Relaxed structures from a DFT study of CH3CH(CH3)NCHCH3 adsorbed on Si-terminated CoSi2(111)

They can include metastable forms and reference structures, such as a clean host or a free molecule. Learned potentials proposed many of the starting structures, and made any amorphous part.

A slab (C5Co36H11NSi72), relaxed in rev-vdW-DF2 with the first 54 atoms held:
125
Lattice="11.3475 0 0 -5.6737 9.8272 0 0 0 27.5" pbc="T T F"
Si 0 2.184 6
Si 3.783 2.184 6
Si 7.565 2.184 6
Si -1.891 5.46 6
Si 1.891 5.46 6
Si 5.674 5.46 6
Si -3.782 8.735 6
Si 0 8.735 6
Si 3.783 8.735 6
Co 1.891 1.092 6.772
Co 5.674 1.092 6.772
Co 9.456 1.092 6.772
Co 0 4.368 6.772
Co 3.783 4.368 6.772
Co 7.565 4.368 6.772
Co -1.891 7.643 6.772
Co 1.891 7.643 6.772
Co 5.674 7.643 6.772
Si 0 0 7.544
Si 3.783 0 7.544
Si 7.565 0 7.544
Si -1.891 3.276 7.544
Si 1.891 3.276 7.544
Si 5.674 3.276 7.544
Si -3.783 6.552 7.544
Si 0 6.552 7.544
Si 3.783 6.552 7.544
Si 1.891 1.092 9.088
Si 5.674 1.092 9.088
Si 9.456 1.092 9.088
Si 0 4.368 9.088
Si 3.783 4.368 9.088
Si 7.565 4.368 9.088
Si -1.891 7.643 9.088
Si 1.891 7.643 9.088
Si 5.674 7.643 9.088
Co 0 0 9.861
Co 3.783 0 9.861
Co 7.565 0 9.861
Co -1.891 3.276 9.861
Co 1.891 3.276 9.861
Co 5.674 3.276 9.861
Co -3.783 6.552 9.861
Co 0 6.552 9.861
Co 3.783 6.552 9.861
Si 0 2.184 10.633
Si 3.783 2.184 10.633
Si 7.565 2.184 10.633
Si -1.891 5.46 10.633
Si 1.891 5.46 10.633
Si 5.674 5.46 10.633
Si -3.782 8.735 10.633
Si 0 8.735 10.633
Si 3.783 8.735 10.633
Si -1.865 3.261 12.19
Si 1.927 3.264 12.196
Si 5.697 3.255 12.185
Si 0.035 6.542 12.197
Si 3.806 6.529 12.183
Si 7.578 6.522 12.193
Si -5.643 9.806 12.187
Si -1.848 9.809 12.192
Si 1.921 9.81 12.191
Co 0.023 2.167 12.929
Co 3.813 2.162 12.939
Co 7.587 2.171 12.934
Co -1.868 5.449 12.931
Co -3.745 8.716 12.924
Co 3.807 8.716 12.941
Co 5.681 5.428 12.963
Co 1.918 5.45 12.955
Co 0.039 8.726 12.953
Si 1.913 1.076 13.698
Si 5.704 1.089 13.734
Si 9.472 1.078 13.701
Si 3.786 4.342 13.747
Si 0.02 4.36 13.702
Si 7.582 4.358 13.703
Si -1.859 7.635 13.707
Si 1.924 7.628 13.734
Si 5.699 7.627 13.674
Si 3.818 2.136 15.236
Si -0.003 2.159 15.23
Si 7.614 2.17 15.24
Si -1.881 5.455 15.243
Si -3.74 8.723 15.233
Si 1.935 5.44 15.283
Si 5.641 5.422 15.273
Si 0.068 8.75 15.275
Si 3.812 8.743 15.258
Co 5.709 7.642 15.946
Co 1.919 1.063 16.004
Co 9.479 1.086 16.013
Co -0.008 4.374 16.001
Co 7.568 4.369 16.004
Co -1.834 7.646 16.009
Co 5.71 1.148 16.06
Co 3.708 4.241 16.092
Co 1.968 7.611 16.052
Si 1.775 3.207 16.612
Si -3.745 6.568 16.623
Si -1.891 3.284 16.684
Si 0.028 6.551 16.691
Si -5.65 9.809 16.68
Si -1.858 9.81 16.68
Si 1.907 9.815 16.715
Si 5.735 3.349 16.82
Si 3.885 6.529 16.78
N 4.47 4.04 18
H 3.79 2.108 18.406
C 4.255 5.47 18.414
H 3.269 5.498 18.907
C 4.044 2.997 19.011
H 6.316 5.927 18.97
H 1.976 3.724 19.194
H 6.083 2.29 19.348
C 5.297 6.043 19.369
H 5.114 7.119 19.515
C 2.809 3.371 19.824
C 5.204 2.604 19.931
H 2.456 2.473 20.351
H 5.256 5.551 20.354
H 4.899 1.751 20.557
H 5.5 3.428 20.595
H 3.025 4.142 20.58

A slab (C5Co36H11NSi72), relaxed in rev-vdW-DF2 with the first 54 atoms held:
125
Lattice="11.3475 0 0 -5.6737 9.8272 0 0 0 27.5" pbc="T T F"
Si 0 2.184 6
Si 3.783 2.184 6
Si 7.565 2.184 6
Si -1.891 5.46 6
Si 1.891 5.46 6
Si 5.674 5.46 6
Si -3.782 8.735 6
Si 0 8.735 6
Si 3.783 8.735 6
Co 1.891 1.092 6.772
Co 5.674 1.092 6.772
Co 9.456 1.092 6.772
Co 0 4.368 6.772
Co 3.783 4.368 6.772
Co 7.565 4.368 6.772
Co -1.891 7.643 6.772
Co 1.891 7.643 6.772
Co 5.674 7.643 6.772
Si 0 0 7.544
Si 3.783 0 7.544
Si 7.565 0 7.544
Si -1.891 3.276 7.544
Si 1.891 3.276 7.544
Si 5.674 3.276 7.544
Si -3.783 6.552 7.544
Si 0 6.552 7.544
Si 3.783 6.552 7.544
Si 1.891 1.092 9.088
Si 5.674 1.092 9.088
Si 9.456 1.092 9.088
Si 0 4.368 9.088
Si 3.783 4.368 9.088
Si 7.565 4.368 9.088
Si -1.891 7.643 9.088
Si 1.891 7.643 9.088
Si 5.674 7.643 9.088
Co 0 0 9.861
Co 3.783 0 9.861
Co 7.565 0 9.861
Co -1.891 3.276 9.861
Co 1.891 3.276 9.861
Co 5.674 3.276 9.861
Co -3.783 6.552 9.861
Co 0 6.552 9.861
Co 3.783 6.552 9.861
Si 0 2.184 10.633
Si 3.783 2.184 10.633
Si 7.565 2.184 10.633
Si -1.891 5.46 10.633
Si 1.891 5.46 10.633
Si 5.674 5.46 10.633
Si -3.782 8.735 10.633
Si 0 8.735 10.633
Si 3.783 8.735 10.633
Si -1.858 3.257 12.193
Si 1.925 3.257 12.193
Si 5.706 3.257 12.183
Si -3.749 6.532 12.193
Si 0.035 6.533 12.189
Si 3.816 6.534 12.193
Si -5.641 9.808 12.195
Si -1.856 9.808 12.194
Si 1.924 9.807 12.193
Co 0.03 2.166 12.942
Co 3.813 2.166 12.946
Co 7.596 2.164 12.94
Co -1.856 5.446 12.93
Co 1.919 5.445 12.933
Co 5.703 5.445 12.941
Co -3.753 8.718 12.943
Co 0.031 8.714 12.934
Co 3.812 8.718 12.944
Si 1.915 1.078 13.712
Si 5.7 1.079 13.701
Si 9.48 1.077 13.715
Si 0.026 4.355 13.71
Si 3.809 4.354 13.7
Si 7.588 4.352 13.69
Si -1.865 7.629 13.713
Si 1.916 7.629 13.718
Si 5.697 7.629 13.715
Si -1.861 5.448 15.241
Si 1.916 5.45 15.248
Si 0.029 8.719 15.247
Si 0.022 2.169 15.258
Si 3.808 2.171 15.271
Si 7.589 2.168 15.266
Si 5.696 5.445 15.267
Si -3.758 8.718 15.26
Si 3.805 8.72 15.263
Co 1.909 1.076 16.017
Co 5.694 1.081 15.994
Co 9.479 1.077 16.021
Co 0.022 4.361 16.014
Co 3.806 4.352 15.993
Co 7.588 4.356 15.975
Co -1.862 7.626 16.018
Co 1.911 7.628 16.026
Co 5.695 7.631 16.021
Si -1.874 3.273 16.669
Si 1.902 3.271 16.664
Si -3.76 6.538 16.669
Si 0.018 6.54 16.7
Si 3.797 6.535 16.688
Si -5.658 9.816 16.7
Si -1.872 9.81 16.663
Si 1.9 9.818 16.686
Si 5.702 3.271 16.75
H 3.927 2.24 18.432
N 5.686 3.274 18.669
H 7.417 4.299 18.687
C 4.517 2.589 19.297
C 6.642 3.848 19.324
H 5.595 0.713 19.462
H 3.407 4.448 19.457
C 4.934 1.342 20.076
C 3.627 3.562 20.071
H 4.031 0.756 20.305
H 2.673 3.061 20.292
C 6.837 3.987 20.789
H 5.439 1.571 21.024
H 7.83 3.584 21.047
H 4.067 3.888 21.023
H 6.876 5.063 21.031
H 6.079 3.507 21.41

A slab (C5Co36H11NSi72), relaxed in rev-vdW-DF2 with the first 54 atoms held:
125
Lattice="11.3475 0 0 -5.6737 9.8272 0 0 0 27.5" pbc="T T F"
Si 0 2.184 6
Si 3.783 2.184 6
Si 7.565 2.184 6
Si -1.891 5.46 6
Si 1.891 5.46 6
Si 5.674 5.46 6
Si -3.782 8.735 6
Si 0 8.735 6
Si 3.783 8.735 6
Co 1.891 1.092 6.772
Co 5.674 1.092 6.772
Co 9.456 1.092 6.772
Co 0 4.368 6.772
Co 3.783 4.368 6.772
Co 7.565 4.368 6.772
Co -1.891 7.643 6.772
Co 1.891 7.643 6.772
Co 5.674 7.643 6.772
Si 0 0 7.544
Si 3.783 0 7.544
Si 7.565 0 7.544
Si -1.891 3.276 7.544
Si 1.891 3.276 7.544
Si 5.674 3.276 7.544
Si -3.783 6.552 7.544
Si 0 6.552 7.544
Si 3.783 6.552 7.544
Si 1.891 1.092 9.088
Si 5.674 1.092 9.088
Si 9.456 1.092 9.088
Si 0 4.368 9.088
Si 3.783 4.368 9.088
Si 7.565 4.368 9.088
Si -1.891 7.643 9.088
Si 1.891 7.643 9.088
Si 5.674 7.643 9.088
Co 0 0 9.861
Co 3.783 0 9.861
Co 7.565 0 9.861
Co -1.891 3.276 9.861
Co 1.891 3.276 9.861
Co 5.674 3.276 9.861
Co -3.783 6.552 9.861
Co 0 6.552 9.861
Co 3.783 6.552 9.861
Si 0 2.184 10.633
Si 3.783 2.184 10.633
Si 7.565 2.184 10.633
Si -1.891 5.46 10.633
Si 1.891 5.46 10.633
Si 5.674 5.46 10.633
Si -3.782 8.735 10.633
Si 0 8.735 10.633
Si 3.783 8.735 10.633
Si -1.862 3.257 12.189
Si 1.928 3.265 12.192
Si 5.706 3.257 12.186
Si -3.752 6.535 12.187
Si 0.034 6.536 12.192
Si 3.807 6.54 12.194
Si -5.656 9.805 12.194
Si -1.853 9.802 12.194
Si 1.916 9.805 12.182
Co 0.032 2.172 12.928
Co 3.817 2.164 12.939
Co 7.591 2.167 12.944
Co -1.864 5.443 12.93
Co 5.702 5.444 12.929
Co 1.918 5.452 12.941
Co -3.757 8.718 12.938
Co 0.034 8.709 12.961
Co 3.795 8.716 12.961
Si 1.914 1.079 13.696
Si 5.704 1.073 13.694
Si 9.476 1.078 13.689
Si 0.023 4.359 13.709
Si 3.806 4.358 13.699
Si 7.586 4.356 13.695
Si -1.869 7.629 13.704
Si 5.69 7.631 13.703
Si 1.914 7.628 13.771
Si 0.031 2.181 15.232
Si 3.801 2.174 15.248
Si -1.889 5.436 15.227
Si 5.706 5.444 15.233
Si 7.588 2.189 15.262
Si 1.913 5.453 15.252
Si -3.767 8.724 15.251
Si 0.045 8.72 15.277
Si 3.771 8.718 15.291
Co 1.906 1.09 15.998
Co 5.699 1.079 15.984
Co 9.486 1.099 15.975
Co 0.023 4.357 16.023
Co 3.798 4.356 16.004
Co 7.583 4.369 16.004
Co -1.871 7.628 16.008
Co 5.689 7.635 16.007
Co 1.888 7.607 16.179
Si -0.039 6.505 16.631
Si 3.842 6.515 16.627
Si -1.897 9.825 16.639
Si 0.019 0.002 16.662
Si -1.871 3.279 16.669
Si 1.906 3.262 16.687
Si 5.683 3.287 16.669
Si -3.776 6.548 16.695
Si 7.631 0.037 16.757
C 1.485 7.938 18.243
H 0.386 7.798 18.446
N 1.788 9.353 18.404
H 7.424 2.227 18.912
H 2.029 5.973 19.006
C 2.215 7.033 19.236
H 3.302 7.213 19.214
H 5.239 0.942 19.348
H 8.974 1.511 19.434
C 7.252 0.203 19.69
C 7.902 1.58 19.667
H -0.39 9.127 20.039
C 5.767 0.288 20.059
H 1.865 7.213 20.268
H 2.093 9.421 20.457
H 7.785 2.07 20.645
H 5.65 0.702 21.072

A slab (C5Co36H11NSi72), relaxed in rev-vdW-DF2 with the first 54 atoms held:
125
Lattice="11.3475 0 0 -5.6737 9.8272 0 0 0 27.5" pbc="T T F"
Si 0 2.184 6
Si 3.783 2.184 6
Si 7.565 2.184 6
Si -1.891 5.46 6
Si 1.891 5.46 6
Si 5.674 5.46 6
Si -3.782 8.735 6
Si 0 8.735 6
Si 3.783 8.735 6
Co 1.891 1.092 6.772
Co 5.674 1.092 6.772
Co 9.456 1.092 6.772
Co 0 4.368 6.772
Co 3.783 4.368 6.772
Co 7.565 4.368 6.772
Co -1.891 7.643 6.772
Co 1.891 7.643 6.772
Co 5.674 7.643 6.772
Si 0 0 7.544
Si 3.783 0 7.544
Si 7.565 0 7.544
Si -1.891 3.276 7.544
Si 1.891 3.276 7.544
Si 5.674 3.276 7.544
Si -3.783 6.552 7.544
Si 0 6.552 7.544
Si 3.783 6.552 7.544
Si 1.891 1.092 9.088
Si 5.674 1.092 9.088
Si 9.456 1.092 9.088
Si 0 4.368 9.088
Si 3.783 4.368 9.088
Si 7.565 4.368 9.088
Si -1.891 7.643 9.088
Si 1.891 7.643 9.088
Si 5.674 7.643 9.088
Co 0 0 9.861
Co 3.783 0 9.861
Co 7.565 0 9.861
Co -1.891 3.276 9.861
Co 1.891 3.276 9.861
Co 5.674 3.276 9.861
Co -3.783 6.552 9.861
Co 0 6.552 9.861
Co 3.783 6.552 9.861
Si 0 2.184 10.633
Si 3.783 2.184 10.633
Si 7.565 2.184 10.633
Si -1.891 5.46 10.633
Si 1.891 5.46 10.633
Si 5.674 5.46 10.633
Si -3.782 8.735 10.633
Si 0 8.735 10.633
Si 3.783 8.735 10.633
Si 0.024 0.014 12.195
Si -1.867 3.264 12.182
Si 1.911 3.266 12.187
Si 5.702 3.268 12.185
Si -3.739 6.526 12.197
Si 0.021 6.535 12.188
Si 3.778 6.527 12.198
Si -1.868 9.813 12.186
Si 1.919 9.81 12.185
Co 3.809 2.176 12.917
Co 7.591 2.168 12.922
Co 5.691 5.453 12.921
Co -3.761 8.719 12.923
Co 0.022 8.721 12.926
Co 3.808 8.723 12.928
Co 0.017 2.21 12.982
Co -1.841 5.428 12.979
Co 1.875 5.429 12.985
Si 1.911 1.084 13.683
Si 5.688 1.081 13.692
Si 9.471 1.084 13.71
Si 3.798 4.358 13.704
Si 7.58 4.355 13.69
Si -1.872 7.631 13.704
Si 1.909 7.638 13.707
Si 5.691 7.634 13.7
Si 0.012 4.361 13.837
Si 3.83 2.166 15.213
Si 7.534 2.152 15.211
Si 5.682 5.451 15.231
Si -3.765 8.734 15.235
Si 0.017 8.747 15.231
Si 3.796 8.749 15.241
Si -0.007 2.204 15.292
Si -1.856 5.422 15.294
Si 1.879 5.447 15.307
Co 1.908 1.096 15.966
Co 5.677 1.079 16.007
Co 9.462 1.107 16.018
Co 7.573 4.35 15.979
Co 3.791 4.366 16.005
Co -1.88 7.626 16.001
Co 1.922 7.648 16.008
Co 5.676 7.644 16.005
Co 0.009 4.378 16.425
Si 1.985 3.231 16.635
Si 7.548 6.556 16.633
Si 7.574 0.002 16.694
Si 5.68 3.274 16.688
Si 3.803 6.552 16.693
Si 0.031 6.671 16.672
Si -5.66 9.824 16.667
Si -1.894 9.818 16.69
Si 9.316 3.204 16.77
N -1.023 3.993 18.112
H 0.209 2.321 18.169
C 0.244 3.414 18.316
H -2.488 5.393 18.448
C -1.748 4.874 19.082
H -0.221 6.456 19.194
H 2.043 3.19 19.441
H 1.449 4.861 19.438
H 8.154 3.292 19.491
C 1.136 3.811 19.471
C -0.959 5.946 19.831
C 8.827 3.966 20.042
H -1.674 6.715 20.16
H 0.635 3.615 20.434
H -1.835 3.355 20.65
H 8.218 4.58 20.72
H -0.447 5.555 20.719

A slab (C5Co36H11NSi72), relaxed in rev-vdW-DF2 with the first 54 atoms held:
125
Lattice="11.3475 0 0 -5.6737 9.8272 0 0 0 27.5" pbc="T T F"
Si 0 2.184 6
Si 3.783 2.184 6
Si 7.565 2.184 6
Si -1.891 5.46 6
Si 1.891 5.46 6
Si 5.674 5.46 6
Si -3.782 8.735 6
Si 0 8.735 6
Si 3.783 8.735 6
Co 1.891 1.092 6.772
Co 5.674 1.092 6.772
Co 9.456 1.092 6.772
Co 0 4.368 6.772
Co 3.783 4.368 6.772
Co 7.565 4.368 6.772
Co -1.891 7.643 6.772
Co 1.891 7.643 6.772
Co 5.674 7.643 6.772
Si 0 0 7.544
Si 3.783 0 7.544
Si 7.565 0 7.544
Si -1.891 3.276 7.544
Si 1.891 3.276 7.544
Si 5.674 3.276 7.544
Si -3.783 6.552 7.544
Si 0 6.552 7.544
Si 3.783 6.552 7.544
Si 1.891 1.092 9.088
Si 5.674 1.092 9.088
Si 9.456 1.092 9.088
Si 0 4.368 9.088
Si 3.783 4.368 9.088
Si 7.565 4.368 9.088
Si -1.891 7.643 9.088
Si 1.891 7.643 9.088
Si 5.674 7.643 9.088
Co 0 0 9.861
Co 3.783 0 9.861
Co 7.565 0 9.861
Co -1.891 3.276 9.861
Co 1.891 3.276 9.861
Co 5.674 3.276 9.861
Co -3.783 6.552 9.861
Co 0 6.552 9.861
Co 3.783 6.552 9.861
Si 0 2.184 10.633
Si 3.783 2.184 10.633
Si 7.565 2.184 10.633
Si -1.891 5.46 10.633
Si 1.891 5.46 10.633
Si 5.674 5.46 10.633
Si -3.782 8.735 10.633
Si 0 8.735 10.633
Si 3.783 8.735 10.633
Si -1.859 3.258 12.183
Si 1.924 3.258 12.193
Si 5.708 3.257 12.193
Si -3.749 6.534 12.193
Si 0.034 6.533 12.193
Si 3.818 6.534 12.189
Si -5.641 9.807 12.193
Si -1.858 9.808 12.195
Si 1.926 9.809 12.194
Co 0.031 2.164 12.94
Co 3.812 2.167 12.942
Co 7.596 2.167 12.946
Co -1.861 5.445 12.941
Co 1.926 5.446 12.93
Co 5.702 5.446 12.933
Co -3.753 8.719 12.944
Co 0.03 8.719 12.943
Co 3.814 8.714 12.934
Si 1.915 1.078 13.715
Si 5.698 1.078 13.712
Si 9.482 1.079 13.702
Si 0.024 4.353 13.689
Si 3.808 4.356 13.71
Si 7.591 4.354 13.699
Si -1.868 7.63 13.715
Si 1.918 7.63 13.713
Si 5.698 7.629 13.717
Si 1.922 5.449 15.241
Si 5.698 5.451 15.247
Si 3.811 8.72 15.248
Si 0.024 2.168 15.266
Si 3.804 2.17 15.258
Si 7.591 2.172 15.271
Si -1.869 5.446 15.267
Si -3.76 8.72 15.263
Si 0.024 8.719 15.26
Co 1.914 1.078 16.021
Co 5.692 1.077 16.017
Co 9.477 1.082 15.996
Co 0.024 4.356 15.975
Co 3.805 4.362 16.014
Co 7.588 4.353 15.991
Co -1.87 7.632 16.021
Co 1.92 7.628 16.019
Co 5.694 7.629 16.026
Si 1.908 3.273 16.669
Si 5.685 3.272 16.663
Si -3.768 6.536 16.687
Si 0.023 6.539 16.668
Si 3.801 6.541 16.7
Si -5.664 9.818 16.687
Si -1.875 9.817 16.7
Si 1.911 9.811 16.665
Si -1.862 3.273 16.75
H 7.704 2.256 18.434
N -1.881 3.284 18.669
H -0.145 4.301 18.685
C 8.293 2.608 19.298
C -0.924 3.858 19.323
H 7.19 4.473 19.444
H 9.363 0.729 19.476
C 8.703 1.364 20.085
C 7.405 3.59 20.063
H 7.797 0.784 20.317
H 6.448 3.094 20.285
C -0.734 4.008 20.787
H 9.207 1.597 21.033
H 7.844 3.92 21.015
H -0.694 5.085 21.022
H 0.258 3.605 21.052
H -1.495 3.533 21.409
